Relaxed structures from a DFT study of the etch step (*O)3SiF + ClF3(g) → (*O)2SiF2 + *OClF2 (ClF3 breaking the Si-O back bond) on amorphous SiO2 with 4.1 OH per nm²

They can include metastable forms, forms that only their symmetry keeps from distorting, and reference structures, such as a clean host or a free molecule. Many lattices were held, and may come from another functional. Learned potentials proposed many of the starting structures, and made any amorphous part.

A slab (1 Cl, 4 F, 11 H, 59 O and 29 Si atoms), relaxed in r2SCAN+rVV10 with the first 34 atoms held:
104
Lattice="12.0481 0 0 -0.1842 12.0409 0 0 0 27.5" pbc="T T F"
H 6.495 8.504 6
H 1.397 2.37 6.221
H 5.891 4.253 6.189
H 11.44 11.547 6.235
O 0.269 11.591 6.618
O 0.771 2.226 6.933
O 8.161 3.645 7.092
H 10.633 4.226 7.212
Si 6.606 3.958 7.436
Si 6.571 8.685 7.449
Si 0.771 0.764 7.654
O 7.192 10.182 7.743
H 2.94 4.14 7.884
Si 9.444 3.98 8.027
O 5.941 2.668 8.148
O 7.549 7.546 8.092
O 5.076 8.57 8.086
O 2.237 0.405 8.21
O 6.488 5.182 8.481
O 9.145 0.083 8.704
O 11.695 0.874 8.784
O 9.067 5.368 8.81
O 3.884 10.753 8.875
O 9.703 2.679 8.951
Si 7.654 6.183 8.968
Si 7.948 10.878 9
Si 3.326 0.06 9.347
Si 10.2 1.178 9.301
Si 4.285 9.267 9.312
O 8.806 9.659 9.647
O 2.968 8.441 9.835
O 6.863 11.426 10.101
O 5.329 9.28 10.562
O 2.308 11.819 10.685
Si 2.92 4.276 9.352
O 2.954 5.872 9.492
O 4.488 1.147 9.649
Si 5.322 2.528 9.633
O 4.289 3.702 10.007
O 1.687 3.593 10.19
O 7.342 6.469 10.522
O 6.591 2.752 10.632
Si 2.856 7.025 10.595
O 10.241 1.052 10.908
Si 9.304 9.537 11.19
O 1.451 6.794 11.364
O 10.863 9.866 11.382
O 4.168 7.03 11.564
Si 1.262 3.261 11.737
Si 7.164 11.509 11.714
O 11.697 3.074 11.81
O 8.993 8.067 11.754
Si 7.515 2.53 11.918
Si 7.699 7.121 11.95
Si 4.99 8.402 11.916
O 9.019 3.126 11.952
O 8.476 10.637 12.029
Si 10.371 2.183 12.066
Si 2.059 0.283 12.153
O 7.671 0.973 12.168
O 2.023 1.912 12.243
O 0.364 11.792 12.305
O 6.427 7.974 12.517
F 4.974 1.784 12.742
O 1.683 4.534 12.679
Si 11.67 10.407 12.674
Si 1.219 6.097 12.818
O 6.048 11.016 12.771
O 4.019 9.235 12.899
O 8.066 5.992 13.033
O 0.659 9.235 13.065
O 6.825 3.284 13.274
O 2.798 11.612 13.276
Cl 5.209 3.416 13.405
O 11.746 6.19 13.376
O 10.399 1.458 13.499
O 2.071 7.059 13.835
O 10.694 10.844 13.899
Si 3.457 10.307 13.982
F 5.424 5.031 14.077
Si 1.329 8.442 14.324
Si 6.196 10.934 14.409
Si 10.763 0.29 14.561
Si 8.395 6.169 14.618
O 9.714 7.085 14.811
Si 11.273 6.664 14.891
O 2.396 9.498 14.925
O 7.204 9.812 14.943
O 4.672 10.774 14.93
O 6.982 0.293 14.971
H 7.062 8.853 15.003
O 0.111 0.745 15.246
H 6.301 6.592 15.177
H 8.198 3.979 15.294
O 8.778 4.747 15.286
O 7.169 6.985 15.33
O 0.134 7.962 15.306
O 9.578 0.225 15.661
H 0.434 0.256 16.006
O 11.534 5.495 15.972
Si 8.099 0.676 16.052
H 10.817 4.853 16.053
F 8.043 2.257 16.176
F 7.75 0.111 17.472

A slab (1 Cl, 4 F, 11 H, 59 O and 29 Si atoms), relaxed in r2SCAN+rVV10 with the first 34 atoms held:
104
Lattice="12.0481 0 0 -0.1842 12.0409 0 0 0 27.5" pbc="T T F"
H 6.495 8.504 6
H 1.397 2.37 6.221
H 5.891 4.253 6.189
H 11.44 11.547 6.235
O 0.269 11.591 6.618
O 0.771 2.226 6.933
O 8.161 3.645 7.092
H 10.633 4.226 7.212
Si 6.606 3.958 7.436
Si 6.571 8.685 7.449
Si 0.771 0.764 7.654
O 7.192 10.182 7.743
H 2.94 4.14 7.884
Si 9.444 3.98 8.027
O 5.941 2.668 8.148
O 7.549 7.546 8.092
O 5.076 8.57 8.086
O 2.237 0.405 8.21
O 6.488 5.182 8.481
O 9.145 0.083 8.704
O 11.695 0.874 8.784
O 9.067 5.368 8.81
O 3.884 10.753 8.875
O 9.703 2.679 8.951
Si 7.654 6.183 8.968
Si 7.948 10.878 9
Si 3.326 0.06 9.347
Si 10.2 1.178 9.301
Si 4.285 9.267 9.312
O 8.806 9.659 9.647
O 2.968 8.441 9.835
O 6.863 11.426 10.101
O 5.329 9.28 10.562
O 2.308 11.819 10.685
Si 2.921 4.27 9.353
O 2.947 5.868 9.496
O 4.487 1.147 9.645
Si 5.326 2.524 9.633
O 4.291 3.699 10.006
O 1.687 3.588 10.192
O 7.345 6.478 10.52
O 6.602 2.742 10.618
Si 2.86 7.024 10.593
O 10.243 1.054 10.908
Si 9.304 9.542 11.189
O 1.454 6.796 11.37
O 10.867 9.861 11.373
O 4.169 7.03 11.562
Si 1.258 3.252 11.735
Si 7.166 11.516 11.716
O 11.694 3.076 11.815
O 8.998 8.074 11.76
Si 7.507 2.537 11.922
Si 7.708 7.121 11.95
Si 4.997 8.398 11.916
O 9.016 3.125 11.955
O 8.483 10.648 12.026
Si 10.364 2.182 12.07
Si 2.063 0.278 12.155
O 7.666 0.978 12.176
O 2.017 1.906 12.249
O 0.37 11.78 12.302
O 6.431 7.966 12.518
F 4.946 1.767 12.707
O 1.69 4.525 12.681
Si 11.672 10.399 12.665
Si 1.227 6.087 12.813
O 6.057 11.016 12.78
O 4.025 9.227 12.902
O 8.094 5.986 13.013
O 0.657 9.217 13.056
O 6.774 3.303 13.239
Cl 5.163 3.436 13.31
O 2.799 11.603 13.278
O 11.757 6.153 13.394
O 10.41 1.445 13.496
O 2.066 7.043 13.849
F 5.33 5.086 13.912
O 10.702 10.828 13.895
Si 3.467 10.303 13.983
Si 1.329 8.439 14.317
Si 6.21 10.922 14.418
Si 10.777 0.278 14.555
Si 8.393 6.074 14.606
Si 11.285 6.633 14.901
O 9.718 6.977 14.879
O 2.398 9.49 14.922
O 7.195 9.768 14.931
O 4.679 10.771 14.934
O 7.025 0.257 15.009
H 7.029 8.813 14.98
O 8.589 4.544 15.073
O 0.142 0.723 15.222
H 6.319 6.472 15.205
O 7.179 6.893 15.34
O 0.13 7.952 15.302
O 9.62 0.205 15.676
H 0.486 0.193 15.945
H 8.969 4.337 15.93
O 11.477 5.448 15.994
Si 8.131 0.558 16.135
H 0.312 5.186 16.26
F 8.044 2.09 16.497
F 7.632 11.813 17.459

A slab (1 Cl, 4 F, 11 H, 59 O and 29 Si atoms), relaxed in r2SCAN+rVV10 with the first 34 atoms held:
104
Lattice="12.0481 0 0 -0.1842 12.0409 0 0 0 27.5" pbc="T T F"
H 6.495 8.504 6
H 1.397 2.37 6.221
H 5.891 4.253 6.189
H 11.44 11.547 6.235
O 0.269 11.591 6.618
O 0.771 2.226 6.933
O 8.161 3.645 7.092
H 10.633 4.226 7.212
Si 6.606 3.958 7.436
Si 6.571 8.685 7.449
Si 0.771 0.764 7.654
O 7.192 10.182 7.743
H 2.94 4.14 7.884
Si 9.444 3.98 8.027
O 5.941 2.668 8.148
O 7.549 7.546 8.092
O 5.076 8.57 8.086
O 2.237 0.405 8.21
O 6.488 5.182 8.481
O 9.145 0.083 8.704
O 11.695 0.874 8.784
O 9.067 5.368 8.81
O 3.884 10.753 8.875
O 9.703 2.679 8.951
Si 7.654 6.183 8.968
Si 7.948 10.878 9
Si 3.326 0.06 9.347
Si 10.2 1.178 9.301
Si 4.285 9.267 9.312
O 8.806 9.659 9.647
O 2.968 8.441 9.835
O 6.863 11.426 10.101
O 5.329 9.28 10.562
O 2.308 11.819 10.685
Si 2.929 4.271 9.352
O 2.962 5.868 9.493
O 4.489 1.145 9.642
Si 5.329 2.521 9.635
O 4.297 3.698 10.009
O 1.692 3.589 10.186
O 7.355 6.463 10.53
O 6.611 2.737 10.618
Si 2.866 7.023 10.591
O 10.245 1.057 10.908
Si 9.299 9.531 11.19
O 1.457 6.793 11.359
O 10.857 9.87 11.375
O 4.172 7.032 11.565
Si 1.264 3.256 11.731
Si 7.161 11.506 11.713
O 11.699 3.081 11.808
O 9.006 8.058 11.757
Si 7.515 2.518 11.92
Si 4.992 8.406 11.919
O 9.017 3.126 11.965
Si 7.7 7.127 11.959
O 8.46 10.617 12.035
Si 10.372 2.186 12.068
Si 2.056 0.281 12.151
O 7.697 0.963 12.169
O 2.02 1.909 12.246
O 0.361 11.79 12.298
O 6.435 7.998 12.508
F 4.992 1.72 12.651
O 1.703 4.526 12.673
Si 11.664 10.408 12.666
Si 1.231 6.086 12.804
O 6.029 11.03 12.761
O 4.01 9.234 12.896
O 8.043 6.029 13.078
O 0.652 9.228 13.053
O 6.79 3.266 13.256
Cl 5.163 3.383 13.323
O 2.783 11.606 13.28
O 11.761 6.148 13.377
O 10.418 1.457 13.498
O 2.065 7.05 13.836
O 10.691 10.838 13.895
F 5.324 4.974 13.974
Si 3.449 10.304 13.98
Si 1.321 8.439 14.31
Si 6.181 10.945 14.397
Si 10.763 0.285 14.559
Si 8.347 6.139 14.667
Si 11.319 6.596 14.905
O 9.751 6.916 14.904
H 7.04 8.849 14.889
O 2.386 9.491 14.922
O 7.183 9.812 14.922
O 4.659 10.78 14.928
O 6.978 0.291 14.974
O 0.118 0.717 15.251
H 7.884 3.991 15.265
O 7.152 7.072 15.298
O 0.126 7.949 15.291
O 8.508 4.712 15.38
O 9.576 0.224 15.655
H 0.44 0.196 15.99
O 11.604 5.423 15.98
Si 8.092 0.628 16.078
F 7.997 2.187 16.313
H 0.458 5.243 16.252
H 7.056 7.037 16.254
F 7.575 11.987 17.453

A slab (1 Cl, 4 F, 11 H, 59 O and 29 Si atoms), relaxed in r2SCAN+rVV10 with the first 34 atoms held:
104
Lattice="12.0481 0 0 -0.1842 12.0409 0 0 0 27.5" pbc="T T F"
H 6.495 8.504 6
H 1.397 2.37 6.221
H 5.891 4.253 6.189
H 11.44 11.547 6.236
O 0.269 11.59 6.618
O 0.771 2.226 6.933
O 8.161 3.645 7.092
H 10.634 4.226 7.212
Si 6.606 3.958 7.436
Si 6.571 8.685 7.449
Si 0.771 0.764 7.654
O 7.192 10.182 7.744
H 2.94 4.14 7.884
Si 9.444 3.98 8.027
O 5.941 2.668 8.148
O 7.549 7.546 8.092
O 5.076 8.57 8.086
O 2.237 0.405 8.21
O 6.488 5.182 8.481
O 9.145 0.083 8.704
O 11.695 0.874 8.784
O 9.067 5.368 8.81
O 3.884 10.753 8.875
O 9.703 2.679 8.951
Si 7.654 6.183 8.968
Si 7.948 10.878 9
Si 3.326 0.06 9.346
Si 10.2 1.178 9.301
Si 4.285 9.267 9.312
O 8.806 9.659 9.647
O 2.968 8.441 9.835
O 6.863 11.426 10.101
O 5.329 9.28 10.562
O 2.308 11.819 10.685
Si 2.979 4.261 9.362
O 2.999 5.86 9.506
O 4.445 1.155 9.627
Si 5.346 2.481 9.629
O 4.356 3.698 10.021
O 1.746 3.582 10.205
O 7.41 6.524 10.524
O 6.598 2.365 10.605
Si 2.876 7.021 10.593
O 10.275 1.051 10.907
Si 9.306 9.571 11.187
O 1.464 6.788 11.358
O 10.86 9.942 11.367
O 4.179 7.033 11.579
Si 1.292 3.248 11.741
Si 7.201 11.62 11.702
O 11.734 3.053 11.807
O 9.054 8.106 11.784
Si 5.02 8.399 11.911
Si 7.489 2.63 11.95
O 9.054 3.149 11.978
F 6.87 4.276 11.956
Si 7.758 7.153 11.964
Si 10.375 2.188 12.067
O 8.423 10.612 12.058
Si 2.095 0.281 12.162
O 7.85 1.027 12.191
O 2.077 1.908 12.259
O 0.411 11.786 12.372
O 6.46 7.989 12.5
O 1.703 4.529 12.688
Si 11.673 10.415 12.677
Si 1.237 6.088 12.806
O 6.026 11.217 12.759
O 4.067 9.242 12.902
O 8.148 6.125 13.122
O 0.626 9.208 13.065
O 2.876 11.629 13.27
O 11.776 6.164 13.409
O 10.474 1.464 13.505
O 6.554 2.566 13.467
Cl 5.787 3.962 13.682
O 2.089 7.057 13.826
O 10.675 10.834 13.897
Si 3.5 10.305 13.978
Si 1.343 8.44 14.312
H 8.024 9.779 14.266
Si 6.201 11.036 14.376
Si 10.775 0.29 14.562
Si 8.377 6.178 14.725
O 7.186 9.785 14.748
Si 11.346 6.606 14.941
O 2.407 9.51 14.897
O 4.718 10.748 14.944
O 9.784 6.957 15.002
O 6.965 0.323 15.097
F 5.025 3.534 15.06
O 8.415 4.616 15.135
O 0.119 0.681 15.299
O 0.181 7.941 15.329
H 7.068 7.892 15.351
O 7.177 6.938 15.491
O 9.571 0.205 15.641
H 0.411 0.137 16.034
H 8.614 4.321 16.026
O 11.595 5.404 15.999
Si 8.125 0.631 16.161
H 0.437 5.084 16.159
F 8.09 2.17 16.499
F 7.658 11.916 17.509
